Relaxed crystal structures

Cd3MnSe4 (P-43m), relaxed in r2SCAN+rVV10:
{"group": "P-43m", "cell": {"a": 6.036}, "sites": [["Cd", "3c", 0, 0.5, 0.5], ["Mn", "1a", 0, 0, 0], ["Se", "4e", 0.2424, 0.2424, 0.2424]]}

K2MnSe2 (Ibam), relaxed in r2SCAN+rVV10:
{"group": "Ibam", "cell": {"a": 7.048, "b": 13.153, "c": 6.33}, "sites": [["K", "8j", 0.1644, 0.3544, 0], ["Mn", "4a", 0, 0, 0.25], ["Se", "8j", 0.198, 0.1061, 0]]}

Cs2Mn3Se4 (Ibam), relaxed in r2SCAN+rVV10:
{"group": "Ibam", "cell": {"a": 6.025, "b": 11.868, "c": 14.541}, "sites": [["Cs", "8j", 0.2341, 0.1207, 0], ["Mn", "4b", 0.5, 0, 0.25], ["Mn", "8g", 0, 0.24, 0.25], ["Se", "16k", 0.2301, 0.3687, 0.1508]]}

CsMn4AsSe3 (Amm2), relaxed in r2SCAN+rVV10:
{"group": "Amm2", "cell": {"a": 5.87, "b": 5.871, "c": 15.148}, "sites": [["Cs", "2b", 0.5, 0, 0.248], ["Mn", "8f", 0.2437, 0.2449, 0.0006], ["As", "2a", 0, 0, 0.0969], ["Se", "2b", 0.5, 0, 0.5926], ["Se", "2b", 0.5, 0, 0.9037], ["Se", "2a", 0, 0, 0.4034]]}

KCuMnSe2 (I-4m2), relaxed in r2SCAN+rVV10:
{"group": "I-4m2", "cell": {"a": 4.025, "c": 13.743}, "sites": [["K", "2a", 0, 0, 0], ["Cu", "2c", 0, 0.5, 0.25], ["Mn", "2d", 0, 0.5, 0.75], ["Se", "4e", 0, 0, 0.3593]]}

KMn4AsSe3 (Amm2), relaxed in r2SCAN+rVV10:
{"group": "Amm2", "cell": {"a": 5.817, "b": 5.827, "c": 13.953}, "sites": [["K", "2b", 0.5, 0, 0.247], ["Mn", "8f", 0.2435, 0.245, 0.001], ["As", "2a", 0, 0, 0.107], ["Se", "2b", 0.5, 0, 0.6022], ["Se", "2b", 0.5, 0, 0.8945], ["Se", "2a", 0, 0, 0.3943]]}

KMn3AsSe2 (Immm), relaxed in r2SCAN+rVV10:
{"group": "Immm", "cell": {"a": 4.136, "b": 12.343, "c": 13.84}, "sites": [["K", "4g", 0, 0.3325, 0], ["Mn", "4j", 0.5, 0, 0.2515], ["Mn", "8l", 0, 0.1635, 0.2497], ["As", "4i", 0, 0, 0.3558], ["Se", "8l", 0, 0.3311, 0.356]]}

CsMn4AsSe3 (Amm2), relaxed in HSE06:
{"group": "Amm2", "cell": {"a": 6.053, "b": 6.068, "c": 15.709}, "sites": [["Cs", "2b", 0.5, 0, 0.248], ["Mn", "8f", 0.242, 0.2439, 0.0037], ["As", "2a", 0, 0, 0.097], ["Se", "2b", 0.5, 0, 0.5899], ["Se", "2b", 0.5, 0, 0.9108], ["Se", "2a", 0, 0, 0.41]]}

K2MnSe2 (Ibam), relaxed in HSE06:
{"group": "Ibam", "cell": {"a": 7.186, "b": 13.273, "c": 6.457}, "sites": [["K", "8j", 0.163, 0.3544, 0], ["Mn", "4a", 0, 0, 0.25], ["Se", "8j", 0.1973, 0.1052, 0]]}

K2Mn4GeSe3 (Amm2), relaxed in r2SCAN+rVV10:
{"group": "Amm2", "cell": {"a": 5.867, "b": 5.866, "c": 13.813}, "sites": [["K", "2b", 0.5, 0, 0.2473], ["K", "2a", 0, 0, 0.748], ["Mn", "8f", 0.2407, 0.2404, 0.0028], ["Ge", "2a", 0, 0, 0.1131], ["Se", "2b", 0.5, 0, 0.6021], ["Se", "2b", 0.5, 0, 0.8916], ["Se", "2a", 0, 0, 0.3939]]}

Ca4Mn2As2Se3 (P-3m1), relaxed in r2SCAN+rVV10:
{"group": "P-3m1", "cell": {"a": 4.189, "c": 17.195}, "sites": [["Ca", "2d", "1/3", "2/3", 0.099], ["Ca", "2c", 0, 0, 0.2968], ["Mn", "2d", "1/3", "2/3", 0.5479], ["As", "2d", "1/3", "2/3", 0.4018], ["Se", "1a", 0, 0, 0], ["Se", "2d", "1/3", "2/3", 0.802]]}

Mn2SeS (R-3m), relaxed in r2SCAN+rVV10:
{"group": "R-3m", "cell": {"a": 3.731, "c": 18.205}, "sites": [["Mn", "6c", 0, 0, 0.2547], ["S", "3a", 0, 0, 0], ["Se", "3b", 0, 0, 0.5]]}
